Relaxed structures from a DFT study of interstitial O at the metastable form of the coincidence interface of tetragonal MoSi2(110) with O-terminated α-quartz SiO2(0001)

They can include metastable forms and reference structures, such as a clean host or a free molecule. Learned potentials proposed many of the starting structures, and made any amorphous part.

A periodic cell (Mo47O85Si129), relaxed in r2SCAN with the first 48 atoms held:
261
Lattice="13.5521 0 0 6.7438 11.755 0 -0.3492 -0.0214 22.9423" pbc="T T T"
Si 16.511 5.204 0.283
Si 14.201 8.97 0.311
Si 11.928 5.315 0.405
Si 16.348 10.415 0.366
Si 7.39 2.471 0.475
Si 7.372 5.053 0.524
Si 7.349 10.39 0.49
Si 11.913 10.464 0.505
Si 9.685 6.475 0.552
Si 2.932 2.704 0.697
Mo 14.153 3.912 0.733
Mo 16.514 7.814 0.707
Mo 9.684 11.626 0.666
Mo 9.665 3.846 0.772
Si 14.214 6.468 0.814
Mo 7.365 7.794 0.77
Mo 11.899 7.837 0.845
Mo 18.674 11.575 0.752
Mo 14.141 11.664 0.805
Si 5.2 1.276 0.875
Si 9.543 1.252 0.949
Mo 5.162 3.832 0.851
Si 5.188 6.374 0.884
Si 9.77 9.127 0.893
Si 18.676 9.068 0.992
Si 13.552 1.611 1.136
Si 11.629 4.915 20.429
Si 16.412 6.561 20.674
Si 6.897 3.696 20.789
Si 12.889 10.057 20.752
Si 10.749 0.169 20.889
Si 2.037 1.526 20.91
O 11.441 3.391 20.943
Si 7.869 8.209 20.998
O 2.691 5.187 21.535
O 13.506 8.804 21.571
O 2.252 0.127 21.681
O 7.321 2.45 21.734
O 11.479 5.898 21.707
O 16.265 7.817 21.652
O 6.627 4.956 21.784
O 17.121 10.687 21.896
O 12.354 11.065 21.929
O 11.217 1.247 22.045
O 7.086 9.258 22.014
O 1.825 2.641 22.101
O 8.364 7.029 22.054
Si 11.406 2.902 22.54
Mo 1.798 1.876 2.918
Si 8.573 3.195 2.945
Si 10.804 4.493 2.885
Si 15.307 4.52 2.928
Si 15.35 7.137 2.949
Si 13.058 8.445 2.945
Si 8.548 11.028 2.917
Si 13.067 11.01 2.931
Si 17.545 11.026 2.918
Si 8.531 0.544 3.04
Si 4.028 0.555 2.977
Mo 6.288 1.88 3.049
Mo 10.831 1.863 3.021
Si 4.047 3.219 2.997
Si 13.047 3.298 2.959
Si 6.3 4.47 2.96
Mo 4.034 5.819 3.045
Mo 8.553 5.816 2.97
Mo 13.072 5.832 2.993
Si 6.309 7.105 3.005
Si 10.82 7.122 2.972
Si 8.511 8.4 2.962
Si 17.53 8.41 3.047
Mo 6.292 9.72 3.043
Mo 10.785 9.737 3.049
Mo 15.321 9.722 3.046
Si 13.069 0.465 3.097
Si 0.671 1.249 5.247
Si 5.192 1.239 5.231
Si 9.716 1.248 5.242
Si 2.895 2.538 5.228
Si 11.941 2.547 5.249
Mo 9.695 3.844 5.245
Mo 14.204 3.836 5.229
Si 7.443 5.152 5.225
Si 11.944 5.158 5.241
Si 5.149 6.446 5.24
Si 9.664 6.439 5.203
Si 14.179 6.457 5.215
Mo 11.936 7.759 5.249
Si 5.164 9.068 5.25
Si 9.678 9.069 5.224
Si 14.2 9.078 5.229
Si 16.43 10.367 5.239
Mo 9.649 11.699 5.241
Si 7.432 2.537 5.269
Mo 5.17 3.839 5.266
Si 2.903 5.154 5.259
Mo 7.418 7.754 5.258
Mo 16.446 7.762 5.277
Si 7.412 10.357 5.26
Si 11.928 10.366 5.256
Mo 14.181 11.685 5.282
Mo 18.699 11.683 5.271
Si 4.024 0.562 7.448
Si 8.567 0.597 7.508
Si 13.05 0.583 7.513
Mo 1.775 1.893 7.497
Mo 10.814 1.902 7.509
Si 4.059 3.207 7.522
Si 8.602 3.21 7.535
Si 6.287 4.486 7.527
Si 15.335 4.487 7.541
Mo 4.032 5.81 7.502
Mo 8.568 5.79 7.505
Mo 13.079 5.788 7.511
Si 6.297 7.1 7.521
Si 10.821 7.104 7.466
Si 15.325 7.122 7.497
Si 8.542 8.398 7.503
Si 13.093 8.43 7.535
Si 17.586 8.413 7.52
Mo 6.28 9.698 7.487
Mo 10.785 9.706 7.482
Mo 15.3 9.701 7.547
Si 8.517 11.014 7.505
Si 13.041 11.016 7.52
Si 17.583 11.04 7.515
Mo 6.323 1.893 7.553
Si 13.069 3.185 7.563
Si 10.831 4.476 7.567
Si 5.077 1.139 9.645
Si 0.597 1.247 9.705
Si 2.949 2.433 9.713
Mo 5.174 3.844 9.681
Si 7.46 5.143 9.705
Si 9.708 6.451 9.716
Si 14.242 6.475 9.715
Mo 7.453 7.711 9.723
Mo 12.002 7.766 9.716
Mo 16.451 7.829 9.738
Si 16.417 10.464 9.687
Mo 9.565 11.641 9.677
Mo 14.087 11.638 9.691
Mo 18.695 11.728 9.68
Si 9.776 1.284 9.789
Mo 14.317 3.816 9.823
Mo 9.753 3.876 9.83
Si 12.073 5.082 9.799
Si 3.005 5.205 9.796
Si 5.157 6.426 9.783
Si 9.705 9.031 9.761
Si 5.205 9.109 9.79
Si 7.335 10.313 9.76
Si 11.836 10.354 9.777
Si 7.557 2.58 9.883
Mo 14.195 9.157 10.34
Mo 11.995 2.478 10.796
O 6.932 2.669 11.478
Si 6.676 1.043 11.874
Si 15.504 3.873 11.949
Si 8.837 11.341 11.925
O 9.889 3.76 11.965
Si 7.475 6.81 11.97
Si 16.593 8.733 11.952
Si 12.27 7.611 12.064
O 3.347 3.134 12.447
O 5.195 1.136 12.626
O 12.438 1.976 12.614
O 15.414 9.73 12.592
O 0.73 0.014 12.724
O 8.484 5.853 12.812
O 6.096 6.82 12.877
O 13.488 6.931 12.889
O 9.483 10.194 12.853
O 7.705 0.49 13.048
O 17.864 8.89 12.965
O 15.186 4.868 13.19
O 11.265 8.177 13.198
Si 9.243 4.457 13.261
Si 4.354 2.274 13.419
Si 13.261 0.961 13.576
Si 15.015 10.89 13.722
Si 5.319 7.905 13.795
Si 14.23 5.943 13.933
Si 10.268 9.251 13.879
O 5.417 3.253 14.148
O 8.121 3.586 14.105
O 10.442 4.857 14.299
O 12.195 0.061 14.407
O 3.353 1.491 14.425
O 6.464 8.808 14.492
O 14.235 1.755 14.613
O 9.142 8.401 14.649
O 13.856 10.19 14.602
O 16.329 11.259 14.575
O 13.094 5.149 14.737
O 15.22 6.859 14.826
O 4.37 7.121 14.829
O 11.162 10.219 14.801
Si 6.784 3.451 15.019
Si 2.095 1.753 15.415
Si 11.612 5.029 15.392
Si 17.673 11.638 15.402
Si 7.755 8.597 15.454
Si 12.573 10.181 15.593
Si 16.576 6.974 15.712
O 6.574 4.81 15.875
O 6.893 2.18 16.036
O 2.271 3.213 16.055
O 10.69 1.261 16.22
O 11.349 6.404 16.214
O 7.543 7.261 16.296
O 11.691 3.732 16.355
O 12.585 8.804 16.429
O 7.893 9.907 16.36
O 17.968 10.424 16.441
O 2.152 0.601 16.54
O 12.616 11.498 16.507
O 3.232 5.632 16.564
O 16.403 8.284 16.639
Si 7.15 5.855 16.959
Si 6.46 1.097 17.162
Si 11.157 2.464 17.201
Si 2.551 4.315 17.192
Si 11.919 7.546 17.206
Si 8.39 11.06 17.358
Si 17.232 9.403 17.472
O 8.505 5.232 17.583
O 14.667 4.737 17.799
O 7.808 0.682 17.968
O 5.995 6.188 18.039
O 5.28 1.673 18.114
O 9.879 2.981 18.053
O 13.13 6.939 18.074
O 10.657 8.075 18.085
O 12.344 1.908 18.168
O 7.1 11.481 18.22
O 3.583 3.727 18.271
O 16.16 10.264 18.339
O 9.591 10.504 18.292
O 4.813 8.63 18.35
Si 9.248 4.331 18.694
Si 14.054 5.844 18.81
Si 15.229 11.412 19.018
Si 13.127 0.829 19.093
Si 4.43 2.64 19.105
Si 5.447 7.307 19.078
Si 10.246 9.265 19.11
O 10.466 5.202 19.33
O 15.282 6.604 19.511
O 8.127 3.953 19.785
O 13.111 5.042 19.831
O 11.611 9.705 19.835
O 14.03 10.733 19.846
O 9.457 0.525 19.999
O 0.673 1.571 20.024
O 3.356 1.826 20.007
O 5.51 3.405 20.021
O 4.322 6.598 19.97
O 6.744 7.735 19.958
O 18.785 11.724 19.951
O 9.15 8.76 20.201

A periodic cell (Mo47O85Si129), relaxed in r2SCAN with the first 48 atoms held:
261
Lattice="13.5521 0 0 6.7438 11.755 0 -0.3492 -0.0214 22.9423" pbc="T T T"
Si 16.511 5.204 0.283
Si 14.201 8.97 0.311
Si 11.928 5.315 0.405
Si 16.348 10.415 0.366
Si 7.39 2.471 0.475
Si 7.372 5.053 0.524
Si 7.349 10.39 0.49
Si 11.913 10.464 0.505
Si 9.685 6.475 0.552
Si 2.932 2.704 0.697
Mo 14.153 3.912 0.733
Mo 16.514 7.814 0.707
Mo 9.684 11.626 0.666
Mo 9.665 3.846 0.772
Si 14.214 6.468 0.814
Mo 7.365 7.794 0.77
Mo 11.899 7.837 0.845
Mo 18.674 11.575 0.752
Mo 14.141 11.664 0.805
Si 5.2 1.276 0.875
Si 9.543 1.252 0.949
Mo 5.162 3.832 0.851
Si 5.188 6.374 0.884
Si 9.77 9.127 0.893
Si 18.676 9.068 0.992
Si 13.552 1.611 1.136
Si 11.629 4.915 20.429
Si 16.412 6.561 20.674
Si 6.897 3.696 20.789
Si 12.889 10.057 20.752
Si 10.749 0.169 20.889
Si 2.037 1.526 20.91
O 11.441 3.391 20.943
Si 7.869 8.209 20.998
O 2.691 5.187 21.535
O 13.506 8.804 21.571
O 2.252 0.127 21.681
O 7.321 2.45 21.734
O 11.479 5.898 21.707
O 16.265 7.817 21.652
O 6.627 4.956 21.784
O 17.121 10.687 21.896
O 12.354 11.065 21.929
O 11.217 1.247 22.045
O 7.086 9.258 22.014
O 1.825 2.641 22.101
O 8.364 7.029 22.054
Si 11.406 2.902 22.54
Mo 1.803 1.877 2.919
Si 8.579 3.201 2.94
Si 10.809 4.499 2.884
Si 15.312 4.525 2.924
Si 15.356 7.142 2.947
Si 13.065 8.448 2.94
Si 8.552 11.031 2.918
Si 13.073 11.015 2.927
Si 17.551 11.03 2.919
Si 8.537 0.548 3.036
Si 4.032 0.559 2.969
Mo 6.294 1.888 3.04
Mo 10.839 1.869 3.018
Si 4.051 3.225 2.993
Si 13.053 3.304 2.955
Si 6.306 4.478 2.955
Mo 4.039 5.827 3.046
Mo 8.558 5.825 2.972
Mo 13.078 5.837 2.994
Si 6.313 7.111 3.006
Si 10.824 7.126 2.97
Si 8.515 8.406 2.964
Mo 6.298 9.722 3.048
Mo 10.789 9.742 3.047
Mo 15.331 9.725 3.044
Si 13.074 0.467 3.098
Si 17.537 8.415 3.051
Si 5.199 1.246 5.212
Si 0.68 1.258 5.241
Si 9.728 1.26 5.232
Si 2.904 2.547 5.212
Si 7.449 2.554 5.249
Si 11.95 2.556 5.246
Mo 14.213 3.845 5.227
Mo 9.703 3.858 5.242
Si 7.453 5.164 5.222
Si 11.952 5.164 5.238
Si 9.672 6.448 5.211
Si 5.158 6.459 5.239
Si 14.186 6.463 5.212
Mo 11.947 7.765 5.248
Si 9.689 9.075 5.222
Si 14.212 9.088 5.221
Si 11.946 10.377 5.236
Si 16.438 10.378 5.24
Mo 9.662 11.707 5.244
Mo 5.179 3.856 5.257
Si 2.909 5.165 5.256
Mo 7.427 7.766 5.273
Mo 16.455 7.774 5.288
Si 5.177 9.083 5.267
Si 7.423 10.368 5.267
Mo 14.196 11.693 5.266
Mo 18.712 11.689 5.275
Si 4.054 0.585 7.454
Si 8.588 0.617 7.483
Si 13.067 0.602 7.514
Mo 1.794 1.904 7.486
Mo 6.331 1.902 7.495
Mo 10.825 1.917 7.498
Si 4.067 3.219 7.486
Si 8.604 3.221 7.542
Si 6.31 4.51 7.502
Si 15.341 4.495 7.535
Mo 4.038 5.825 7.501
Mo 8.576 5.81 7.518
Mo 13.085 5.794 7.517
Si 10.834 7.104 7.47
Si 15.328 7.129 7.492
Si 8.549 8.403 7.511
Si 13.108 8.431 7.502
Si 17.594 8.427 7.528
Mo 6.301 9.72 7.522
Mo 10.822 9.716 7.461
Si 8.565 11.036 7.508
Si 13.07 11.046 7.508
Si 17.594 11.054 7.519
Si 13.077 3.194 7.553
Si 10.831 4.482 7.577
Si 6.309 7.124 7.552
Mo 15.303 9.734 7.561
Si 5.132 1.293 9.647
Mo 5.182 3.873 9.63
Mo 9.696 11.653 9.619
Si 0.677 1.236 9.698
Si 2.956 2.472 9.688
Si 14.232 6.469 9.723
Mo 12.037 7.788 9.708
Mo 16.408 7.846 9.735
Si 9.779 9.044 9.655
Si 11.92 10.386 9.712
Si 16.412 10.493 9.709
Mo 14.125 11.724 9.727
Mo 18.711 11.737 9.673
Si 9.792 1.314 9.768
Si 7.391 2.587 9.766
Mo 14.301 3.807 9.821
Mo 9.727 3.874 9.847
Si 7.475 5.146 9.752
Si 12.044 5.069 9.804
Si 2.991 5.208 9.789
Si 5.117 6.461 9.788
Si 9.712 6.468 9.757
Mo 7.449 7.711 9.786
Si 5.179 9.113 9.784
Si 7.416 10.484 9.789
Mo 14.203 9.144 10.432
Mo 12.055 2.39 10.759
Si 6.609 0.551 11.912
O 9.697 3.786 11.969
Si 15.411 3.843 11.984
Si 16.596 8.69 11.959
Si 7.941 10.132 12.013
Si 7.381 6.838 12.103
Si 12.175 7.613 12.067
O 7.725 8.484 12.152
O 5.215 1.229 12.47
O 12.446 1.688 12.527
O 3.254 3.093 12.479
O 9.477 10.313 12.611
O 15.373 9.611 12.652
O 8.428 5.928 12.94
O 5.952 6.732 12.912
O 6.997 11.096 12.915
O 13.315 6.891 12.966
O 17.838 8.864 13
O 11.052 8.14 13.116
O 15.096 4.862 13.21
O 7.438 0.203 13.27
Si 9.157 4.491 13.291
Si 4.345 2.274 13.385
Si 13.185 0.691 13.575
Si 10.225 9.394 13.733
Si 5.233 7.838 13.852
Si 14.989 10.682 13.86
Si 14.123 5.915 13.971
O 5.416 3.273 14.059
O 8.061 3.576 14.123
O 0.842 1.506 14.304
O 10.403 4.826 14.289
O 3.496 1.466 14.49
O 11.324 10.302 14.495
O 6.359 8.712 14.613
O 16.309 11.22 14.578
O 12.131 0.161 14.672
O 9.082 8.801 14.699
O 13.037 5.079 14.806
O 4.246 7.061 14.843
O 13.97 9.913 14.838
O 15.1 6.856 14.856
Si 6.725 3.389 15.025
Si 2.105 1.515 15.324
Si 11.542 4.911 15.418
Si 7.707 8.53 15.499
Si 17.574 11.559 15.535
Si 12.526 10.081 15.566
Si 16.473 6.83 15.728
O 6.793 2.057 15.961
O 6.495 4.677 15.971
O 7.716 7.021 16.023
O 2.063 2.879 16.186
O 2.085 0.201 16.26
O 11.592 3.534 16.264
O 3.104 5.358 16.34
O 11.248 6.213 16.338
O 12.258 8.704 16.342
O 17.848 10.245 16.436
O 10.5 1.086 16.462
O 12.563 11.379 16.513
O 7.659 9.585 16.704
O 16.375 8.035 16.805
Si 7.161 5.803 16.913
Si 6.412 0.998 17.133
Si 2.463 4.118 17.148
Si 11.829 7.426 17.233
Si 11.085 2.369 17.259
Si 8.337 10.886 17.367
Si 17.148 9.271 17.528
O 8.479 5.19 17.606
O 14.655 4.667 17.823
O 7.786 0.624 17.919
O 6.017 6.325 17.93
O 13.168 6.921 17.988
O 5.266 1.586 18.117
O 9.864 2.969 18.125
O 12.332 1.889 18.184
O 3.588 3.644 18.195
O 10.636 7.938 18.208
O 9.619 10.421 18.242
O 7.168 11.538 18.244
O 16.065 10.17 18.333
O 4.77 8.653 18.457
Si 9.248 4.334 18.727
Si 14.065 5.831 18.785
Si 15.213 11.384 18.997
Si 13.138 0.836 19.117
Si 4.441 2.601 19.084
Si 5.447 7.312 19.088
Si 10.256 9.217 19.128
O 10.471 5.213 19.331
O 15.287 6.592 19.497
O 8.152 3.979 19.837
O 13.101 5.07 19.818
O 11.623 9.693 19.822
O 9.482 0.491 19.946
O 14.017 10.764 19.865
O 0.665 1.603 20.044
O 3.362 1.824 20.014
O 5.538 3.396 19.962
O 4.33 6.552 19.955
O 6.753 7.705 19.967
O 18.805 11.718 19.973
O 9.147 8.79 20.231

A periodic cell (Mo47O85Si129), relaxed in r2SCAN with the first 48 atoms held:
261
Lattice="13.5521 0 0 6.7438 11.755 0 -0.3492 -0.0214 22.9423" pbc="T T T"
Si 16.511 5.204 0.283
Si 14.201 8.97 0.311
Si 11.928 5.315 0.405
Si 16.348 10.415 0.366
Si 7.39 2.471 0.475
Si 7.372 5.053 0.524
Si 7.349 10.39 0.49
Si 11.913 10.464 0.505
Si 9.685 6.475 0.552
Si 2.932 2.704 0.697
Mo 14.153 3.912 0.733
Mo 16.514 7.814 0.707
Mo 9.684 11.626 0.666
Mo 9.665 3.846 0.772
Si 14.214 6.468 0.814
Mo 7.365 7.794 0.77
Mo 11.899 7.837 0.845
Mo 18.674 11.575 0.752
Mo 14.141 11.664 0.805
Si 5.2 1.276 0.875
Si 9.543 1.252 0.949
Mo 5.162 3.832 0.851
Si 5.188 6.374 0.884
Si 9.77 9.127 0.893
Si 18.676 9.068 0.992
Si 13.552 1.611 1.136
Si 11.629 4.915 20.429
Si 16.412 6.561 20.674
Si 6.897 3.696 20.789
Si 12.889 10.057 20.752
Si 10.749 0.169 20.889
Si 2.037 1.526 20.91
O 11.441 3.391 20.943
Si 7.869 8.209 20.998
O 2.691 5.187 21.535
O 13.506 8.804 21.571
O 2.252 0.127 21.681
O 7.321 2.45 21.734
O 11.479 5.898 21.707
O 16.265 7.817 21.652
O 6.627 4.956 21.784
O 17.121 10.687 21.896
O 12.354 11.065 21.929
O 11.217 1.247 22.045
O 7.086 9.258 22.014
O 1.825 2.641 22.101
O 8.364 7.029 22.054
Si 11.406 2.902 22.54
Mo 1.792 1.881 2.915
Si 8.57 3.202 2.947
Si 10.799 4.498 2.89
Si 15.303 4.524 2.93
Si 13.054 8.449 2.947
Si 8.544 11.033 2.92
Si 13.063 11.016 2.934
Si 17.54 11.03 2.92
Si 8.527 0.548 3.04
Si 4.023 0.559 2.973
Mo 6.284 1.887 3.042
Mo 10.826 1.868 3.019
Si 4.042 3.224 2.996
Si 13.04 3.3 2.96
Si 6.297 4.477 2.96
Mo 4.029 5.826 3.04
Mo 8.55 5.821 2.969
Mo 13.065 5.836 2.99
Si 6.305 7.11 3.006
Si 10.812 7.126 2.974
Si 15.344 7.141 2.95
Si 8.508 8.405 2.965
Si 17.526 8.415 3.048
Mo 6.289 9.724 3.041
Mo 10.782 9.742 3.048
Mo 15.318 9.724 3.038
Si 13.063 0.469 3.099
Si 5.182 1.244 5.218
Si 0.66 1.255 5.246
Si 9.709 1.256 5.239
Si 2.887 2.544 5.222
Mo 14.196 3.841 5.221
Mo 9.688 3.855 5.248
Si 7.441 5.161 5.227
Si 11.932 5.164 5.245
Si 9.661 6.448 5.222
Si 5.143 6.455 5.238
Si 14.164 6.463 5.236
Mo 11.926 7.769 5.242
Si 9.671 9.077 5.229
Si 14.193 9.088 5.226
Si 16.419 10.374 5.245
Mo 9.641 11.708 5.231
Si 7.43 2.55 5.26
Si 11.933 2.558 5.261
Mo 5.161 3.853 5.257
Si 2.892 5.164 5.253
Mo 7.413 7.76 5.258
Mo 16.439 7.772 5.274
Si 5.155 9.075 5.252
Si 7.406 10.363 5.262
Si 11.924 10.377 5.257
Mo 14.176 11.691 5.269
Mo 18.692 11.687 5.269
Si 4.024 0.58 7.453
Si 8.559 0.609 7.498
Si 13.042 0.596 7.508
Mo 1.765 1.899 7.485
Mo 6.303 1.898 7.503
Mo 10.802 1.905 7.5
Si 4.038 3.214 7.491
Si 6.288 4.499 7.512
Si 15.308 4.497 7.538
Mo 4.025 5.82 7.496
Mo 8.556 5.801 7.525
Mo 13.085 5.807 7.478
Si 6.293 7.106 7.526
Si 10.839 7.109 7.488
Si 15.31 7.132 7.482
Si 8.54 8.403 7.511
Si 13.083 8.446 7.523
Si 17.568 8.424 7.52
Mo 6.272 9.703 7.485
Mo 10.777 9.737 7.47
Si 8.513 11.024 7.504
Si 13.035 11.039 7.532
Si 17.569 11.048 7.522
Si 8.586 3.212 7.55
Si 13.044 3.214 7.592
Si 10.831 4.484 7.633
Mo 15.286 9.738 7.555
Mo 5.139 3.853 9.641
Si 0.607 1.243 9.7
Si 5.092 1.259 9.664
Si 2.912 2.47 9.694
Si 9.764 6.439 9.709
Si 14.18 6.463 9.697
Mo 7.445 7.718 9.734
Mo 12.024 7.841 9.673
Mo 16.396 7.845 9.737
Si 9.714 9.036 9.748
Si 7.351 10.316 9.746
Si 16.382 10.474 9.722
Mo 9.578 11.665 9.671
Mo 14.094 11.709 9.748
Mo 18.703 11.719 9.673
Si 9.78 1.276 9.773
Si 7.362 2.574 9.778
Mo 14.28 3.813 9.816
Si 7.458 5.122 9.759
Si 2.953 5.225 9.768
Si 5.118 6.44 9.765
Si 5.196 9.11 9.778
Si 11.841 10.39 9.778
Mo 9.7 3.835 9.855
Si 11.996 5.126 10.372
Mo 14.167 9.112 10.431
Mo 12.021 2.413 10.798
Si 8.898 11.275 11.925
Si 6.662 0.561 11.96
O 9.722 3.658 11.974
Si 15.447 3.916 11.951
O 11.875 5.569 12.005
Si 7.502 6.767 11.969
Si 16.62 8.68 11.967
Si 12.189 7.192 12.106
O 3.327 3.191 12.427
O 5.303 1.304 12.513
O 12.455 1.858 12.593
O 15.459 9.629 12.697
O 7.54 11.678 12.748
O 9.568 10.099 12.798
O 8.518 5.861 12.856
O 6.1 6.734 12.851
O 17.919 8.82 12.946
O 13.609 7.212 12.974
O 11.076 7.875 13.101
O 15.135 4.94 13.163
O 7.497 0.189 13.308
Si 9.22 4.428 13.285
Si 4.36 2.332 13.369
Si 13.331 0.902 13.569
Si 5.396 7.859 13.779
Si 10.394 9.147 13.797
Si 14.245 6.069 13.931
Si 15.113 10.707 13.901
O 5.379 3.312 14.14
O 8.049 3.566 14.083
O 3.412 1.463 14.355
O 10.406 4.737 14.359
O 6.599 8.767 14.377
O 12.322 0.024 14.483
O 14.311 1.775 14.533
O 11.537 10.094 14.451
O 16.468 11.274 14.532
O 13.077 5.304 14.737
O 15.32 6.868 14.843
O 9.302 8.582 14.835
O 4.478 7.135 14.884
Si 6.743 3.437 15.032
O 14.172 9.971 14.978
Si 2.15 1.697 15.364
Si 11.614 5.023 15.385
Si 7.813 8.594 15.45
Si 17.766 11.633 15.435
Si 12.675 10.082 15.602
Si 16.663 6.946 15.734
O 6.552 4.763 15.93
O 6.828 2.134 16.005
O 2.329 3.119 16.082
O 10.751 1.264 16.224
O 7.597 7.187 16.168
O 11.795 3.721 16.34
O 11.252 6.346 16.258
O 2.168 0.464 16.403
O 12.566 11.455 16.44
O 3.287 5.564 16.529
O 12.421 8.778 16.493
O 7.732 9.827 16.468
O 17.998 10.416 16.48
O 16.489 8.227 16.702
Si 7.151 5.861 16.943
Si 6.423 1.037 17.129
Si 11.196 2.487 17.191
Si 2.586 4.271 17.181
Si 11.848 7.472 17.249
Si 8.371 11.013 17.339
Si 17.257 9.4 17.51
O 8.486 5.259 17.617
O 14.709 4.711 17.792
O 7.785 0.633 17.925
O 9.89 3.017 17.998
O 5.987 6.271 17.986
O 13.126 6.881 18.034
O 5.265 1.609 18.114
O 12.345 1.936 18.201
O 10.625 7.977 18.193
O 9.598 10.449 18.238
O 7.15 11.553 18.229
O 3.613 3.705 18.275
O 16.148 10.25 18.335
O 4.833 8.69 18.438
Si 9.247 4.337 18.692
Si 14.066 5.814 18.794
Si 15.224 11.405 19.007
Si 13.132 0.854 19.111
Si 4.443 2.605 19.102
Si 5.449 7.326 19.089
Si 10.243 9.247 19.122
O 10.464 5.2 19.336
O 15.275 6.593 19.512
O 8.139 3.934 19.789
O 13.112 5.024 19.821
O 11.613 9.716 19.825
O 14.033 10.739 19.855
O 9.462 0.521 19.981
O 3.357 1.808 20.005
O 5.526 3.379 20.008
O 4.321 6.592 19.961
O 6.758 7.704 19.968
O 18.792 11.728 19.954
O 0.661 1.598 20.055
O 9.142 8.804 20.231
